Relaxed structures from a DFT study of AlCpI adsorbed on Al/Co-terminated CoAl(110)

They can include metastable forms and reference structures, such as a clean host or a free molecule. Learned potentials proposed many of the starting structures, and made any amorphous part.

A slab (Al33C5Co32H5I), relaxed in rev-vdW-DF2 with the first 32 atoms held:
76
Lattice="9.8332 0 0 -3.2777 9.2708 0 0 0 22.5" pbc="T T F"
Al 0 0 6
Co 2.458 0 6
Al 4.917 0 6
Co 7.375 0 6
Co -0.819 2.318 6
Al 1.639 2.318 6
Co 4.097 2.318 6
Al 6.555 2.318 6
Al -1.639 4.635 6
Co 0.819 4.635 6
Al 3.278 4.635 6
Co 5.736 4.635 6
Co -2.458 6.953 6
Al 0 6.953 6
Co 2.458 6.953 6
Al 4.917 6.953 6
Co 0.819 1.159 8.007
Al 3.278 1.159 8.007
Co 5.736 1.159 8.007
Al 8.194 1.159 8.007
Al 0 3.477 8.007
Co 2.458 3.477 8.007
Al 4.917 3.477 8.007
Co 7.375 3.477 8.007
Co -0.819 5.794 8.007
Al 1.639 5.794 8.007
Co 4.097 5.794 8.007
Al 6.555 5.794 8.007
Al -1.639 8.112 8.007
Co 0.819 8.112 8.007
Al 3.278 8.112 8.007
Co 5.736 8.112 8.007
Al 4.919 0.009 10.002
Co 7.371 -0.001 9.996
Al 9.826 0.005 9.993
Al 1.65 2.303 10.035
Co 4.087 2.325 10.022
Al 6.568 2.314 10.041
Co 9.007 2.327 9.993
Al -1.641 4.64 10.012
Co 0.818 4.611 9.987
Al 3.293 4.624 10.035
Co 5.729 4.646 10.024
Co -2.454 6.954 9.996
Al -0.017 6.956 10.021
Co 2.472 6.96 9.993
Al 4.907 6.963 10.039
Co -0.816 9.262 9.993
Co 0.779 1.11 11.928
Al 1.66 5.761 11.882
Co 5.751 8.174 11.937
Co 5.712 1.12 11.954
Al 0.068 3.413 12.026
Al 4.974 3.437 12.044
Co 7.432 3.544 12.005
Co -0.826 5.771 12.036
Al 6.506 5.883 12.016
Co 0.822 8.122 11.976
Al 3.243 1.139 12.088
Al 8.17 1.173 12.137
Co 2.482 3.506 12.112
Co 4.076 5.762 12.113
Al -1.651 8.132 12.125
Al 3.272 8.095 12.124
Al 0.508 6.875 13.846
C 3.354 3.643 13.977
C 4.243 4.847 13.967
C 1.987 4.101 14.074
C 3.405 6.021 14.086
I 8.139 4.665 14.317
H 5.227 4.805 14.446
H 3.689 2.721 14.465
H 1.245 3.453 14.549
C 1.997 5.578 14.486
H 3.815 6.915 14.566
H 1.944 5.601 15.597

A slab (Al33C5Co32H5I), relaxed in rev-vdW-DF2 with the first 32 atoms held:
76
Lattice="9.8332 0 0 -3.2777 9.2708 0 0 0 22.5" pbc="T T F"
Al 0 0 6
Co 2.458 0 6
Al 4.917 0 6
Co 7.375 0 6
Co -0.819 2.318 6
Al 1.639 2.318 6
Co 4.097 2.318 6
Al 6.555 2.318 6
Al -1.639 4.635 6
Co 0.819 4.635 6
Al 3.278 4.635 6
Co 5.736 4.635 6
Co -2.458 6.953 6
Al 0 6.953 6
Co 2.458 6.953 6
Al 4.917 6.953 6
Co 0.819 1.159 8.007
Al 3.278 1.159 8.007
Co 5.736 1.159 8.007
Al 8.194 1.159 8.007
Al 0 3.477 8.007
Co 2.458 3.477 8.007
Al 4.917 3.477 8.007
Co 7.375 3.477 8.007
Co -0.819 5.794 8.007
Al 1.639 5.794 8.007
Co 4.097 5.794 8.007
Al 6.555 5.794 8.007
Al -1.639 8.112 8.007
Co 0.819 8.112 8.007
Al 3.278 8.112 8.007
Co 5.736 8.112 8.007
Co 2.453 0.002 9.983
Al 4.919 0.001 9.993
Al 9.827 0.005 10
Co -0.813 2.32 9.993
Al 1.641 2.318 10.042
Co 4.085 2.321 10.018
Al 6.566 2.31 10.02
Al -1.639 4.633 9.993
Co 0.835 4.625 10.014
Co 5.729 4.647 10.018
Co 2.474 6.943 10.014
Al -0.008 6.959 10.013
Al 4.918 6.952 10.041
Co 7.371 6.958 9.983
Co 4.097 9.264 9.992
Al 3.289 4.628 10.052
Co 0.784 1.135 11.935
Co 5.718 1.117 11.929
Co 7.409 3.508 11.929
Co -0.835 5.794 11.94
Co 0.814 8.127 11.939
Co 5.747 8.154 11.934
Al 1.649 5.787 12.037
Al 3.258 1.124 12.104
Al 8.169 1.177 12.134
Al 4.976 3.435 12.058
Al 0.009 3.496 12.121
Co 2.487 3.478 12.091
Co 4.106 5.773 12.09
Al 6.581 5.824 12.104
Al -1.648 8.118 12.105
Al 3.262 8.098 12.12
Al 0.224 6.794 13.876
C 3.397 3.648 13.961
C 2.016 4.074 14.026
C 4.257 4.874 13.963
C 3.385 6.027 14.026
C 1.965 5.566 14.311
H 3.741 2.74 14.466
H 1.283 3.436 14.53
H 5.228 4.861 14.467
H 3.735 6.935 14.527
H 1.736 5.725 15.385
I -0.775 7.507 16.093
